Relaxed crystal structures

Lu2O2ICl (P4mm), relaxed in r2SCAN+rVV10:
{"group": "P4mm", "cell": {"a": 3.776, "c": 8.323}, "sites": [["O", "2c", 0.5, 0, 0], ["Lu", "1a", 0, 0, 0.1301], ["Lu", "1b", 0.5, 0.5, 0.8675], ["I", "1b", 0.5, 0.5, 0.3572], ["Cl", "1a", 0, 0, 0.6964]]}

Lu3O3SCl (R-3m), relaxed in r2SCAN+rVV10:
{"group": "R-3m", "cell": {"a": 3.686, "c": 66.453}, "sites": [["Lu", "6c", 0, 0, 0.6878], ["Lu", "6c", 0, 0, 0.4094], ["Lu", "6c", 0, 0, 0.7849], ["O", "6c", 0, 0, 0.3459], ["O", "6c", 0, 0, 0.7513], ["O", "6c", 0, 0, 0.443], ["S", "6c", 0, 0, 0.0486], ["Cl", "6c", 0, 0, 0.144]]}

Y3O3SCl (R-3m), relaxed in r2SCAN:
{"group": "R-3m", "cell": {"a": 3.793, "c": 68.39}, "sites": [["Y", "6c", 0, 0, 0.6876], ["Y", "6c", 0, 0, 0.4089], ["Y", "6c", 0, 0, 0.784], ["O", "6c", 0, 0, 0.3458], ["O", "6c", 0, 0, 0.7507], ["O", "6c", 0, 0, 0.4422], ["S", "6c", 0, 0, 0.0482], ["Cl", "6c", 0, 0, 0.1427]]}

Y2O2ICl (R3m), relaxed in r2SCAN:
{"group": "R3m", "cell": {"a": 3.863, "c": 30.868}, "sites": [["Y", "3a", 0, 0, 0.7121], ["Y", "3a", 0, 0, 0.2876], ["O", "3a", 0, 0, 0.3606], ["O", "3a", 0, 0, 0.639], ["I", "3a", 0, 0, 0.1164], ["Cl", "3a", 0, 0, 0.8991]]}

Y2O2BrCl (R3m), relaxed in r2SCAN:
{"group": "R3m", "cell": {"a": 3.815, "c": 29.682}, "sites": [["Y", "3a", 0, 0, 0.7142], ["Y", "3a", 0, 0, 0.2851], ["O", "3a", 0, 0, 0.3616], ["O", "3a", 0, 0, 0.6378], ["Br", "3a", 0, 0, 0.1125], ["Cl", "3a", 0, 0, 0.8938]]}
